Relaxed point defects in TeMg2O5 (Cmcm)

Each is one defect in a periodic cell, named by the atoms that it adds and removes. Nearby atoms may have rearranged, and its site needn't be the most stable one. Unless it was free, the lattice is the bulk crystal's, which may come from another functional.

One O vacancy (Mg20O49Te10, charge +2), loosely relaxed in r2SCAN:
79
Lattice="0 0 -9.8924 0 10.1622 0 9.6881 5.0811 0" pbc="T T T"
Mg 5.877 3.682 -9.266
Mg 2.195 3.757 -9.315
Mg 3.81 8.763 -9.266
Mg 7.491 8.838 -9.317
Mg 0 8.78 -9.196
O 3.967 3.099 -8.885
O 1.924 8.173 -8.865
O 5.719 8.18 -8.885
O 7.763 13.253 -8.865
O 0.003 0.729 -8.814
O 5.868 5.619 -8.765
O 3.824 10.701 -8.763
O 1.873 5.6 -8.743
O 7.817 10.68 -8.744
O 1.74 2.495 -7.644
O 7.945 7.574 -7.647
Te 1.912 6.904 -7.404
Te 5.77 6.909 -7.444
O 3.866 7.294 -7.383
O 0 7.386 -7.393
Te 3.916 11.993 -7.443
Te 7.777 11.984 -7.405
O 5.822 12.375 -7.381
Te 9.686 6.805 -7.263
O 0 0.379 -6.063
O 1.881 5.59 -6.098
O 5.954 5.618 -6.121
O 3.733 10.7 -6.121
O 7.806 10.67 -6.099
O 3.816 3.106 -6.021
O 5.871 8.185 -6.02
O 1.95 8.145 -5.93
O 7.738 13.226 -5.931
O -0.001 2.97 -5.814
Mg 1.924 3.705 -5.605
Mg 5.813 3.66 -5.614
Mg 3.875 8.743 -5.614
Mg 7.763 8.786 -5.605
Mg 0 8.625 -5.523
Mg 1.957 6.477 -4.275
Mg 5.833 6.452 -4.258
Mg 3.854 11.532 -4.257
Mg 7.73 11.559 -4.276
Mg -0.001 1.37 -4.208
O -0.001 7.062 -3.96
O 3.906 7.068 -3.956
O 5.782 12.15 -3.958
O 1.94 1.96 -3.896
O 7.747 7.042 -3.896
O 1.949 4.55 -3.805
O 5.755 4.54 -3.813
O 0 9.624 -3.752
O 3.931 9.621 -3.812
O 7.738 9.63 -3.806
O 0 2.796 -2.475
Te 5.81 3.244 -2.483
Te 1.942 3.267 -2.472
O 1.941 7.864 -2.49
Te 0.001 8.292 -2.465
Te 3.877 8.323 -2.482
Te 7.746 8.348 -2.472
O 7.747 12.945 -2.492
O 3.863 2.786 -2.425
O 5.825 7.866 -2.426
O 1.952 4.608 -1.183
O 5.853 4.57 -1.179
O 3.834 9.651 -1.178
O 7.727 9.691 -1.185
O 9.684 14.672 -1.123
O -0.001 7.046 -1.007
O 3.869 7.086 -0.991
O 5.82 12.169 -0.991
Mg -0.001 1.323 -0.852
O 1.898 2.081 -0.914
O 7.791 7.165 -0.912
Mg 1.928 6.515 -0.672
Mg 5.811 6.483 -0.703
Mg 3.878 11.564 -0.703
Mg 7.76 11.597 -0.672

One O vacancy (Mg20O49Te10, charge +1, atomic moments summing to 0.8 μB), loosely relaxed in r2SCAN:
79
Lattice="0 0 -9.8924 0 10.1622 0 9.6881 5.0811 0" pbc="T T T"
Mg 2.221 3.735 -9.282
Mg 5.891 3.699 -9.255
Mg 3.795 8.779 -9.254
Mg 7.465 8.817 -9.281
Mg -0.001 8.789 -9.212
O 0.003 0.643 -8.851
O 4.015 3.09 -8.912
O 1.916 8.157 -8.88
O 5.671 8.172 -8.91
O 7.77 13.238 -8.881
O 5.819 5.618 -8.75
O 3.872 10.698 -8.75
O 1.877 5.586 -8.738
O 7.813 10.667 -8.738
O 1.954 2.424 -7.557
O 7.733 7.505 -7.556
Te 0 1.83 -7.381
Te 1.915 6.898 -7.404
Te 5.783 6.922 -7.428
O 3.848 7.305 -7.375
O -0.001 7.377 -7.404
Te 3.904 12.004 -7.429
Te 7.772 11.979 -7.405
O 5.839 12.388 -7.375
O 0.001 0.469 -6.152
O 1.898 5.588 -6.095
O 5.908 5.614 -6.11
O 3.783 10.695 -6.112
O 7.789 10.669 -6.095
O 3.875 3.102 -5.965
O 5.811 8.183 -5.963
O 1.936 8.154 -5.937
O 7.752 13.235 -5.938
O 0 3.021 -5.789
Mg 1.944 3.689 -5.607
Mg 5.823 3.673 -5.617
Mg 0 8.709 -5.586
Mg 3.865 8.755 -5.616
Mg 7.744 8.77 -5.607
Mg -0.001 1.402 -4.29
Mg 1.951 6.476 -4.281
Mg 5.816 6.464 -4.272
Mg 3.872 11.544 -4.274
Mg 7.736 11.557 -4.281
O -0.001 7.066 -3.985
O 1.95 1.955 -3.885
O 7.737 7.036 -3.884
O 3.893 7.065 -3.945
O 5.794 12.146 -3.946
O 1.962 4.546 -3.794
O 5.768 4.544 -3.805
O 0 9.641 -3.794
O 3.917 9.626 -3.805
O 7.725 9.626 -3.793
O 0 2.796 -2.468
Te 5.82 3.244 -2.481
Te 1.944 3.258 -2.463
O 1.933 7.87 -2.509
Te -0.001 8.298 -2.502
Te 3.868 8.325 -2.48
Te 7.744 8.339 -2.461
O 7.755 12.951 -2.511
O 3.872 2.791 -2.411
O 5.816 7.872 -2.411
O 1.956 4.59 -1.162
O 5.873 4.572 -1.176
O 3.812 9.653 -1.174
O 7.724 9.673 -1.162
O 9.684 14.665 -1.161
O 0 7.037 -1.044
O 3.846 7.078 -1.003
O 5.842 12.16 -1.003
O 1.906 2.067 -0.909
O 7.782 7.151 -0.906
Mg -0.001 1.311 -0.846
Mg 1.914 6.503 -0.669
Mg 5.787 6.49 -0.674
Mg 3.901 11.571 -0.674
Mg 7.773 11.586 -0.668

One Mg vacancy (Mg19O50Te10, charge -2), loosely relaxed in r2SCAN:
79
Lattice="0 0 -9.8924 0 10.1622 0 9.6881 5.0811 0" pbc="T T T"
Mg 1.935 3.65 -9.247
Mg 5.827 3.669 -9.231
Mg 7.753 8.731 -9.248
Mg 0 8.781 -9.202
Mg 3.86 8.75 -9.23
O 0.001 3.075 -8.965
O 3.895 3.084 -8.903
O 1.927 8.169 -8.866
O 5.792 8.166 -8.903
O 7.761 13.251 -8.867
O 0.004 0.551 -8.811
O 1.925 5.596 -8.739
O 5.785 5.598 -8.738
O 3.906 10.679 -8.737
O 7.768 10.676 -8.74
Te 0 1.843 -7.452
O 1.964 2.265 -7.466
O 7.724 7.347 -7.47
Te 1.934 6.894 -7.405
Te 5.817 6.917 -7.422
O 0.001 7.328 -7.409
O 3.871 7.364 -7.421
Te 3.87 11.999 -7.421
Te 7.756 11.976 -7.407
O 5.818 12.444 -7.421
O 0.001 3.249 -6.17
O 9.685 5.61 -6.204
O 1.991 5.584 -6.09
O 5.801 5.605 -6.098
O 3.89 10.686 -6.097
O 7.7 10.665 -6.092
O 3.878 3.098 -5.961
O 5.812 8.179 -5.962
O 1.932 8.16 -5.936
O 7.756 13.241 -5.938
Mg 5.814 3.675 -5.603
Mg 3.875 8.757 -5.603
Mg 0 8.883 -5.573
Mg 1.876 3.609 -5.541
Mg 7.813 8.692 -5.542
Mg 1.928 6.49 -4.283
Mg 5.825 6.481 -4.269
Mg 3.864 11.562 -4.268
Mg 7.76 11.572 -4.285
O 2.013 2.078 -3.958
O 3.882 7.07 -3.95
O 7.675 7.159 -3.96
O 5.807 12.151 -3.951
O 0 7.026 -3.938
O 1.882 4.601 -3.765
O 5.801 4.551 -3.786
O 0.001 9.612 -3.757
O 3.885 9.632 -3.786
O 7.804 9.683 -3.765
Te 1.911 3.241 -2.483
Te 5.812 3.239 -2.461
O 1.956 7.84 -2.464
Te -0.001 8.318 -2.481
Te 3.875 8.32 -2.461
Te 7.777 8.32 -2.486
O 7.731 12.921 -2.465
O 3.91 2.807 -2.424
O 5.777 7.89 -2.423
O 0 2.971 -2.236
O 2.062 4.543 -1.148
O 5.851 4.56 -1.149
O 3.831 9.641 -1.148
O 7.625 9.623 -1.149
O 9.684 14.673 -1.122
O 1.957 1.97 -1.013
O -0.001 7.027 -1.02
O 3.863 7.073 -0.968
O 7.73 7.051 -1.013
O 5.825 12.153 -0.969
Mg -0.001 1.4 -0.738
Mg 1.931 6.456 -0.679
Mg 5.811 6.495 -0.668
Mg 7.756 11.535 -0.68
Mg 3.876 11.576 -0.667

One Mg vacancy (Mg19O50Te10, charge -1, atomic moments summing to 0.9 μB), loosely relaxed in r2SCAN:
79
Lattice="0 0 -9.8924 0 10.1622 0 9.6881 5.0811 0" pbc="T T T"
Mg 1.96 3.664 -9.248
Mg 5.825 3.67 -9.23
Mg 7.729 8.745 -9.248
Mg 0.001 8.76 -9.195
Mg 3.863 8.751 -9.23
O 0.001 3.092 -8.972
O 3.894 3.082 -8.896
O 1.928 8.17 -8.866
O 5.794 8.163 -8.896
O 7.76 13.252 -8.867
O 0.002 0.548 -8.775
O 1.923 5.598 -8.738
O 5.794 5.598 -8.737
O 3.898 10.679 -8.736
O 7.77 10.678 -8.739
Te -0.001 1.889 -7.471
O 1.945 2.27 -7.468
O 7.741 7.353 -7.471
Te 1.936 6.896 -7.405
Te 5.812 6.912 -7.42
O 0.001 7.339 -7.408
O 3.869 7.362 -7.411
Te 3.876 11.995 -7.419
Te 7.754 11.977 -7.407
O 5.82 12.442 -7.413
O 9.687 5.57 -6.26
O 0 3.213 -6.127
O 1.973 5.584 -6.091
O 5.816 5.605 -6.096
O 3.875 10.686 -6.096
O 7.718 10.665 -6.092
O 3.869 3.097 -5.963
O 5.819 8.178 -5.964
O 1.93 8.16 -5.932
O 7.758 13.241 -5.934
Mg 5.81 3.675 -5.604
Mg -0.001 8.825 -5.575
Mg 3.878 8.756 -5.603
Mg 1.896 3.625 -5.541
Mg 7.792 8.707 -5.542
Mg 1.945 6.493 -4.285
Mg 5.82 6.48 -4.267
Mg 3.868 11.561 -4.266
Mg 7.743 11.574 -4.286
O 2.003 2.078 -3.966
O 7.686 7.158 -3.968
O 0 7.047 -3.949
O 3.881 7.073 -3.947
O 5.807 12.154 -3.948
O 1.872 4.6 -3.764
O 5.805 4.552 -3.787
O 3.88 9.633 -3.787
O 7.811 9.681 -3.764
O 9.686 14.692 -3.757
Te 1.909 3.243 -2.481
Te 5.808 3.243 -2.462
O 1.945 7.844 -2.464
Te 0 8.309 -2.463
Te 3.88 8.324 -2.462
Te 7.778 8.322 -2.483
O 7.743 12.925 -2.465
O 3.9 2.808 -2.436
O 5.788 7.889 -2.436
O 0 2.962 -2.243
O 2.056 4.544 -1.148
O 5.85 4.559 -1.148
O 3.835 9.641 -1.148
O 7.631 9.624 -1.15
O 9.686 14.675 -1.116
O 1.952 1.969 -1.012
O 0 7.025 -1.013
O 7.735 7.049 -1.012
O 3.868 7.076 -0.974
O 5.821 12.156 -0.975
Mg -0.001 1.399 -0.758
Mg 1.945 6.456 -0.677
Mg 5.81 6.49 -0.669
Mg 7.743 11.535 -0.677
Mg 3.878 11.572 -0.668

One Te vacancy (Mg20O50Te9, charge -6), loosely relaxed in r2SCAN:
79
Lattice="0 0 -9.8924 0 10.1622 0 9.6881 5.0811 0" pbc="T T T"
Mg -0.001 1.448 -9.825
O 0.001 3.273 -9.309
Mg 1.837 3.659 -9.164
Mg 5.793 3.68 -9.229
Mg 7.853 8.74 -9.165
Mg 3.895 8.758 -9.231
Mg 9.686 13.725 -9.199
O 3.898 3.097 -8.968
O 5.792 8.179 -8.966
O 1.985 8.178 -8.859
O 7.702 13.254 -8.862
O 2.056 5.61 -8.737
O 5.845 5.616 -8.73
O 3.851 10.696 -8.731
O 7.633 10.689 -8.734
O 0.001 0.172 -8.165
O 1.981 2.409 -7.42
Te 2 6.912 -7.419
Te 5.927 6.977 -7.417
O 0 7.244 -7.418
O 3.927 7.387 -7.418
O 7.707 7.493 -7.418
Te 7.689 11.993 -7.418
Te 3.761 12.056 -7.418
O 5.76 12.468 -7.417
O 0 0.172 -6.672
O 2.055 5.607 -6.103
O 5.844 5.615 -6.107
O 3.847 10.695 -6.106
O 7.63 10.69 -6.101
O 1.985 8.172 -5.973
O 7.703 13.256 -5.976
O 3.896 3.096 -5.869
O 5.793 8.179 -5.869
Mg 1.836 3.657 -5.673
Mg 7.852 8.741 -5.673
Mg 5.793 3.678 -5.608
Mg 3.895 8.758 -5.606
Mg 9.687 13.725 -5.639
O 0 3.272 -5.528
Mg 9.684 6.529 -5.012
Mg 1.887 6.457 -4.263
Mg 5.852 6.493 -4.294
Mg 7.803 11.537 -4.261
Mg 3.838 11.573 -4.294
O -0.001 7.085 -4.219
O 9.672 14.952 -4.054
O 3.909 7.043 -4
O 5.786 12.126 -3.997
O 1.91 1.937 -3.904
O 7.778 7.02 -3.901
O 2.131 4.536 -3.786
O 5.803 4.535 -3.781
O 3.88 9.614 -3.78
O 7.557 9.618 -3.785
O 3.889 2.704 -2.475
Te 1.897 3.224 -2.473
Te 5.791 3.182 -2.473
O 0 3.293 -2.47
O 2.047 7.778 -2.474
O 5.801 7.787 -2.471
Te 3.898 8.259 -2.473
Te 7.792 8.308 -2.471
O 7.65 12.879 -2.472
Te 9.686 13.733 -2.473
O 2.133 4.535 -1.16
O 5.801 4.535 -1.164
O 3.879 9.614 -1.165
O 7.557 9.62 -1.159
O 1.911 1.937 -1.042
O 7.777 7.023 -1.038
O 3.907 7.045 -0.943
O 5.785 12.125 -0.95
O 9.669 14.952 -0.891
Mg 1.886 6.455 -0.687
O 0 7.085 -0.725
Mg 7.803 11.539 -0.68
Mg 3.839 11.573 -0.651
Mg 5.851 6.493 -0.649

One interstitial O atom (Mg20O51Te10, charge -2), loosely relaxed in r2SCAN:
81
Lattice="0 0 -9.8924 0 10.1622 0 9.6881 5.0811 0" pbc="T T T"
Mg 1.925 3.752 -9.161
Mg 5.827 3.752 -9.163
Mg 0.036 8.709 -9.198
Mg 7.716 8.708 -9.199
Mg 3.875 8.839 -9.189
O 0.007 3.033 -8.978
O 1.989 8.076 -9.017
O 5.763 8.077 -9.018
O 7.744 13.195 -8.977
O 3.876 3.113 -8.911
O 3.879 10.743 -8.751
O 0.062 0.49 -8.731
O 1.433 5.601 -8.731
O 6.317 5.601 -8.732
O 7.691 10.651 -8.731
O 3.875 5.891 -8.148
Te 2.205 6.823 -7.506
Te 5.544 6.824 -7.506
O 1.934 2.316 -7.418
Te 9.627 6.922 -7.44
O 7.769 7.449 -7.427
Te 3.875 12.043 -7.421
Te 7.814 12.002 -7.44
O 5.818 12.477 -7.419
O 9.669 12.534 -7.426
O 3.876 8.038 -7.318
O 2.041 5.566 -6.119
O 5.713 5.566 -6.12
O 9.671 5.604 -6.115
O 3.879 10.739 -6.089
O 7.768 10.684 -6.115
O 0.015 3.088 -5.937
O 3.876 3.109 -5.926
O 1.914 8.07 -5.919
O 5.838 8.07 -5.918
O 7.735 13.25 -5.936
Mg 0.023 8.729 -5.687
Mg 7.728 8.729 -5.688
Mg 1.935 3.679 -5.614
Mg 5.817 3.679 -5.614
Mg 3.876 8.825 -5.556
Mg 1.933 6.523 -4.37
Mg 5.819 6.522 -4.372
Mg 0.004 1.403 -4.315
Mg 3.876 11.608 -4.287
Mg 7.747 11.565 -4.315
O 1.934 2.015 -3.97
O 3.876 7.11 -3.979
O 5.818 12.178 -3.97
O 7.769 7.05 -3.946
O 9.669 12.132 -3.945
O 1.918 4.587 -3.785
O 5.832 4.587 -3.785
O 0.016 9.626 -3.822
O 7.732 9.626 -3.823
O 3.876 9.682 -3.752
O 0.01 2.832 -2.483
O 3.876 2.812 -2.522
Te 1.936 3.26 -2.479
Te 5.816 3.259 -2.48
O 1.933 7.898 -2.5
O 5.82 7.899 -2.502
Te 0.004 8.32 -2.492
Te 3.875 8.314 -2.475
Te 7.751 8.32 -2.494
O 7.744 12.994 -2.484
O 0.008 9.616 -1.152
O 7.738 9.615 -1.154
O 1.949 1.944 -1.071
O 1.997 4.537 -1.13
O 5.754 4.538 -1.132
O 3.877 7.001 -1.093
O 7.766 7.037 -1.062
O 3.876 9.616 -1.138
O 5.804 12.108 -1.07
O 9.672 12.118 -1.06
Mg 3.876 11.571 -0.682
Mg 0.011 1.393 -0.645
Mg 1.911 6.474 -0.624
Mg 5.841 6.474 -0.625
Mg 7.741 11.554 -0.644

One interstitial O atom (Mg20O51Te10, charge -1, atomic moments summing to 0.9 μB), loosely relaxed in r2SCAN:
81
Lattice="0 0 -9.8924 0 10.1622 0 9.6881 5.0811 0" pbc="T T T"
Mg 1.905 3.707 -9.202
Mg 5.85 3.704 -9.203
Mg 0.016 8.725 -9.224
Mg 7.733 8.722 -9.225
Mg 3.874 8.808 -9.205
O 1.958 8.09 -8.997
O 5.788 8.087 -8.994
O 9.676 8.114 -8.956
O 7.765 13.191 -8.953
O 3.877 3.164 -8.868
O 3.878 10.744 -8.769
O 0.051 0.49 -8.733
O 1.474 5.58 -8.738
O 6.299 5.573 -8.743
O 7.707 10.649 -8.732
O 3.894 6.043 -8.156
Te 2.016 6.866 -7.475
Te 5.738 6.852 -7.483
O 1.932 2.301 -7.43
Te 9.65 6.911 -7.437
O 7.755 7.427 -7.412
Te 3.877 12.03 -7.426
Te 7.789 11.987 -7.435
O 5.821 12.46 -7.429
O 9.685 12.508 -7.41
O 3.864 7.898 -7.343
O 2.023 5.583 -6.119
O 5.746 5.576 -6.12
O 9.668 5.606 -6.106
O 3.876 10.708 -6.111
O 7.772 10.684 -6.105
O 0.012 3.091 -5.957
O 7.74 13.249 -5.955
O 3.876 3.093 -5.931
O 1.903 8.11 -5.922
O 5.841 8.103 -5.933
Mg 7.746 8.741 -5.653
Mg 1.936 3.676 -5.615
Mg 5.817 3.671 -5.613
Mg 0.001 8.745 -5.65
Mg 3.875 8.791 -5.556
Mg 0.002 1.405 -4.299
Mg 1.934 6.515 -4.34
Mg 5.815 6.511 -4.342
Mg 3.875 11.593 -4.298
Mg 7.748 11.566 -4.299
O 1.934 2.013 -3.97
O 3.875 7.111 -3.988
O 7.765 7.066 -3.958
O 9.672 12.146 -3.954
O 5.817 12.174 -3.97
O 1.925 4.583 -3.794
O 5.824 4.58 -3.792
O 0.004 9.636 -3.811
O 7.74 9.635 -3.813
O 3.876 9.674 -3.765
O 0.009 2.825 -2.485
O 3.875 2.795 -2.514
Te 1.938 3.261 -2.483
Te 5.812 3.258 -2.482
O 1.934 7.894 -2.503
O 5.817 7.892 -2.505
Te 0 8.324 -2.491
Te 3.876 8.319 -2.479
Te 7.75 8.324 -2.493
O 7.741 12.986 -2.483
O 0.005 9.624 -1.157
O 7.74 9.623 -1.158
O 1.994 4.548 -1.144
O 5.753 4.546 -1.144
O 3.876 7.021 -1.073
O 7.763 7.047 -1.055
O 3.874 9.616 -1.142
O 9.676 12.128 -1.053
O 1.945 1.97 -1.043
O 5.806 12.13 -1.042
Mg 0.005 1.392 -0.655
Mg 3.875 11.56 -0.708
Mg 7.746 11.552 -0.654
Mg 1.912 6.474 -0.639
Mg 5.84 6.471 -0.639

One interstitial Te atom (Mg20O50Te11, charge +6), loosely relaxed in r2SCAN:
81
Lattice="0 0 -9.8924 0 10.1622 0 9.6881 5.0811 0" pbc="T T T"
Te 3.87 5.104 -9.866
Mg 1.726 3.431 -9.252
Mg 6.011 3.428 -9.252
O 3.869 3.35 -9.177
Mg 0.01 8.873 -9.109
Mg 3.869 8.869 -9.069
Mg 7.728 8.886 -9.095
O 1.924 8.105 -8.885
O 5.819 8.104 -8.884
O 0.092 0.634 -8.803
O 9.587 8.286 -8.767
O 7.638 10.808 -8.81
O 3.875 10.883 -8.823
O 7.835 13.382 -8.753
O 2.323 5.523 -8.744
O 5.417 5.524 -8.745
O 1.997 2.365 -7.509
O 0.045 7.261 -7.455
O 5.741 12.531 -7.5
Te 9.649 6.915 -7.413
O 7.695 7.268 -7.437
O 3.87 7.479 -7.369
Te 7.777 12 -7.414
Te 1.955 6.991 -7.315
Te 5.785 6.989 -7.314
Te 3.869 11.979 -7.334
O 0.009 0.49 -6.152
O 7.74 10.649 -6.159
O 1.96 5.613 -6.11
O 5.783 5.611 -6.109
O 3.866 10.639 -6.12
O 3.867 3.089 -5.918
O 9.682 8.132 -5.93
O 1.914 8.212 -5.879
O 5.819 8.212 -5.879
O 7.749 13.208 -5.924
Mg 1.904 3.702 -5.627
Mg 5.834 3.698 -5.624
Mg 3.868 8.778 -5.555
Mg 7.771 8.783 -5.533
Mg 9.655 13.868 -5.532
Mg 9.664 6.489 -4.368
Mg 7.762 11.571 -4.371
Mg 3.867 11.609 -4.337
Mg 1.897 6.519 -4.245
Mg 5.842 6.517 -4.244
O 1.904 2.006 -3.987
O 3.87 7.126 -3.981
O 7.769 7.16 -3.955
O 5.832 12.17 -3.991
O 9.658 12.236 -3.944
O 1.972 4.606 -3.754
O 5.764 4.605 -3.753
O 3.866 9.748 -3.768
O 7.746 9.715 -3.738
O 9.668 14.794 -3.74
Te 1.956 3.227 -2.551
Te 5.781 3.225 -2.55
Te 3.869 8.395 -2.569
O 3.869 2.729 -2.516
Te 7.78 8.377 -2.472
Te 9.641 13.46 -2.469
O 0.049 2.993 -2.365
O 2 7.829 -2.399
O 5.736 7.833 -2.395
O 7.687 13.15 -2.364
O 2.325 4.679 -1.104
O 5.412 4.676 -1.103
O 7.831 6.988 -1.139
O 3.862 9.472 -1.068
O 0.15 9.579 -1.086
O 7.595 9.569 -1.08
O 9.593 12.088 -1.115
O 1.933 2.097 -0.992
O 5.804 12.254 -0.994
Mg 0.006 1.341 -0.777
Mg 3.867 11.484 -0.822
Mg 7.729 11.496 -0.79
O 3.87 6.849 -0.672
Mg 1.737 6.774 -0.644
Mg 6.005 6.779 -0.64

One interstitial Te atom (Mg20O50Te11, charge +4), loosely relaxed in r2SCAN:
81
Lattice="0 0 -9.8924 0 10.1622 0 9.6881 5.0811 0" pbc="T T T"
Te 3.877 5.162 -9.713
Mg 1.696 3.476 -9.23
Mg 6.056 3.478 -9.231
Mg 0.026 8.831 -9.149
Mg 3.875 8.801 -9.133
Mg 7.727 8.83 -9.149
O 3.874 3.248 -8.999
O 1.915 8.093 -8.916
O 5.836 8.092 -8.918
O 1.842 5.525 -8.767
O 5.912 5.521 -8.763
O 9.564 8.166 -8.843
O 3.878 10.801 -8.769
O 7.877 13.248 -8.842
O 0.032 0.561 -8.736
O 7.728 10.722 -8.739
O 3.875 7.08 -7.714
O 1.958 2.33 -7.491
O 5.794 12.491 -7.494
Te 1.914 6.904 -7.383
Te 5.838 6.902 -7.385
Te 9.661 6.903 -7.384
Te 3.877 12.01 -7.371
Te 7.778 11.982 -7.387
O 0.031 7.335 -7.324
O 7.72 7.335 -7.325
O 0.036 0.504 -6.097
O 1.961 5.605 -6.08
O 5.792 5.606 -6.078
O 3.876 10.703 -6.084
O 7.717 10.666 -6.098
O 3.876 3.135 -5.968
O 2.045 8.197 -5.995
O 5.707 8.2 -6
O 0.013 3.083 -5.934
O 7.738 13.244 -5.936
Mg 1.922 3.7 -5.587
Mg 5.83 3.7 -5.588
Mg 0.017 8.763 -5.578
Mg 7.733 8.763 -5.577
Mg 3.876 8.838 -5.484
Mg 1.937 6.517 -4.257
Mg 5.815 6.514 -4.254
Mg 9.679 6.522 -4.317
Mg 3.876 11.592 -4.28
Mg 7.759 11.601 -4.318
O 1.941 2.028 -3.968
O 7.752 7.16 -3.983
O 5.811 12.19 -3.968
O 9.686 12.241 -3.984
O 3.877 7.136 -3.942
O 0.017 9.71 -3.773
O 7.729 9.709 -3.771
O 1.997 4.616 -3.725
O 5.757 4.613 -3.725
O 3.875 9.722 -3.706
O 3.875 2.731 -2.455
O 0.051 2.947 -2.455
Te 1.966 3.241 -2.506
Te 5.785 3.24 -2.505
Te 3.876 8.359 -2.471
Te 7.777 8.383 -2.491
O 7.701 13.107 -2.452
Te 9.662 13.466 -2.493
O 1.951 7.876 -2.417
O 5.801 7.876 -2.416
O 2.269 4.623 -1.077
O 5.484 4.622 -1.077
O 7.853 7.022 -1.133
O 0.066 9.604 -1.106
O 3.872 9.563 -1.068
O 7.682 9.605 -1.106
O 9.587 12.105 -1.134
O 1.917 2.08 -0.961
O 5.835 12.241 -0.96
O 3.877 6.978 -0.937
Mg 0.001 1.358 -0.691
Mg 1.715 6.691 -0.691
Mg 6.037 6.689 -0.69
Mg 3.876 11.514 -0.742
Mg 7.751 11.521 -0.692

One interstitial Te atom (Mg20O50Te11, charge +5, atomic moments summing to 0.9 μB), loosely relaxed in r2SCAN:
81
Lattice="0 0 -9.8924 0 10.1622 0 9.6881 5.0811 0" pbc="T T T"
Te 3.869 5.108 -9.88
Mg 6.023 3.449 -9.239
Mg 1.715 3.451 -9.239
O 3.869 3.297 -9.063
Mg 0.008 8.869 -9.122
Mg 3.868 8.869 -9.085
Mg 7.729 8.873 -9.114
O 1.921 8.13 -8.892
O 5.817 8.13 -8.889
O 0.079 0.625 -8.785
O 2.184 5.566 -8.772
O 5.554 5.565 -8.77
O 9.581 8.27 -8.776
O 7.663 10.792 -8.788
O 3.874 10.855 -8.807
O 7.843 13.36 -8.767
O 1.967 2.353 -7.485
O 5.771 12.516 -7.482
Te 9.649 6.921 -7.4
O 0.04 7.294 -7.423
O 7.697 7.293 -7.422
O 3.869 7.433 -7.419
Te 3.87 12.006 -7.362
Te 7.777 12.003 -7.4
Te 1.942 6.983 -7.337
Te 5.795 6.981 -7.335
O -0.001 0.499 -6.132
O 1.97 5.615 -6.113
O 5.77 5.614 -6.111
O 3.868 10.664 -6.124
O 7.743 10.66 -6.134
O 3.868 3.11 -5.941
O 9.682 8.145 -5.921
O 1.936 8.21 -5.896
O 5.801 8.211 -5.896
O 7.745 13.223 -5.916
Mg 1.91 3.703 -5.623
Mg 5.828 3.702 -5.621
Mg 3.869 8.792 -5.554
Mg 7.761 8.782 -5.543
Mg 9.665 13.863 -5.545
Mg 1.909 6.508 -4.254
Mg 5.828 6.508 -4.253
Mg 9.666 6.505 -4.339
Mg 3.868 11.582 -4.323
Mg 7.76 11.587 -4.34
O 1.931 1.997 -3.979
O 7.749 7.149 -3.961
O 5.806 12.16 -3.978
O 9.677 12.226 -3.956
O 3.869 7.099 -3.937
O 1.969 4.596 -3.766
O 5.769 4.596 -3.764
O 3.867 9.709 -3.754
O 9.676 14.79 -3.751
O 7.744 9.711 -3.748
O 3.869 2.77 -2.47
Te 1.944 3.229 -2.542
Te 5.795 3.228 -2.54
Te 3.868 8.367 -2.517
Te 7.777 8.371 -2.48
Te 9.649 13.453 -2.479
O 0.043 2.929 -2.438
O 1.967 7.853 -2.398
O 5.77 7.856 -2.398
O 7.696 13.087 -2.439
O 2.203 4.649 -1.11
O 5.535 4.646 -1.108
O 7.843 7.014 -1.113
O 3.865 9.516 -1.071
O 0.092 9.589 -1.098
O 7.643 9.583 -1.094
O 9.58 12.103 -1.103
O 1.926 2.084 -0.985
O 5.813 12.245 -0.984
Mg 0.009 1.345 -0.76
O 3.87 6.918 -0.809
Mg 3.869 11.5 -0.795
Mg 7.728 11.503 -0.765
Mg 1.714 6.762 -0.639
Mg 6.023 6.764 -0.638

One interstitial Te atom (Mg20O50Te11, charge +3, atomic moments summing to 0.9 μB), loosely relaxed in r2SCAN:
81
Lattice="0 0 -9.8924 0 10.1622 0 9.6881 5.0811 0" pbc="T T T"
Te 3.875 5.127 -9.825
O 3.875 3.321 -9.278
Mg 1.691 3.481 -9.202
Mg 6.061 3.482 -9.205
Mg 0.039 8.844 -9.158
Mg 3.875 8.795 -9.17
Mg 7.713 8.842 -9.16
O 1.922 8.087 -8.925
O 5.83 8.087 -8.925
O 9.541 8.172 -8.864
O 7.9 13.252 -8.867
O 1.847 5.52 -8.764
O 5.911 5.519 -8.763
O 3.878 10.733 -8.778
O 0.017 0.567 -8.731
O 7.742 10.729 -8.733
O 3.876 7.204 -7.601
O 1.884 2.362 -7.458
O 5.868 12.522 -7.462
Te 1.927 6.888 -7.39
Te 5.826 6.888 -7.389
Te 9.656 6.918 -7.38
Te 7.784 12 -7.383
O 0.04 7.33 -7.344
O 7.713 7.329 -7.344
Te 3.877 11.922 -7.298
O 0.015 0.51 -6.097
O 1.977 5.577 -6.095
O 5.775 5.577 -6.094
O 3.878 10.592 -6.058
O 7.741 10.671 -6.099
O 2 8.159 -5.966
O 5.753 8.159 -5.966
O 9.662 8.163 -5.9
O 7.777 13.244 -5.903
O 3.876 3.031 -5.719
Mg 1.929 3.667 -5.592
Mg 5.824 3.668 -5.593
Mg 0.024 8.77 -5.574
Mg 7.727 8.77 -5.574
Mg 3.876 8.735 -5.512
Mg 1.933 6.506 -4.273
Mg 5.818 6.505 -4.272
Mg 9.664 6.521 -4.318
Mg 3.875 11.584 -4.285
Mg 7.775 11.6 -4.32
O 3.876 7.12 -3.953
O 7.753 7.148 -3.962
O 9.686 12.231 -3.966
O 1.919 1.982 -3.919
O 5.833 12.144 -3.92
O 0.012 9.71 -3.777
O 3.875 9.697 -3.755
O 7.735 9.71 -3.777
O 1.964 4.594 -3.747
O 5.787 4.593 -3.747
Te 1.947 3.239 -2.508
Te 5.804 3.238 -2.508
Te 3.875 8.373 -2.491
Te 7.765 8.395 -2.49
Te 9.671 13.475 -2.491
O 3.876 2.756 -2.439
O 0.032 2.964 -2.443
O 1.938 7.894 -2.435
O 5.812 7.895 -2.433
O 7.718 13.127 -2.44
O 2.234 4.668 -1.121
O 5.516 4.668 -1.121
O 7.837 7.049 -1.112
O 0.073 9.628 -1.113
O 3.87 9.608 -1.108
O 7.674 9.63 -1.113
O 9.604 12.125 -1.117
O 3.875 7.053 -1.023
O 1.898 2.107 -0.945
O 5.853 12.268 -0.946
Mg 9.673 6.462 -0.669
Mg 1.738 6.72 -0.687
Mg 6.013 6.719 -0.686
Mg 3.876 11.549 -0.701
Mg 7.768 11.545 -0.67
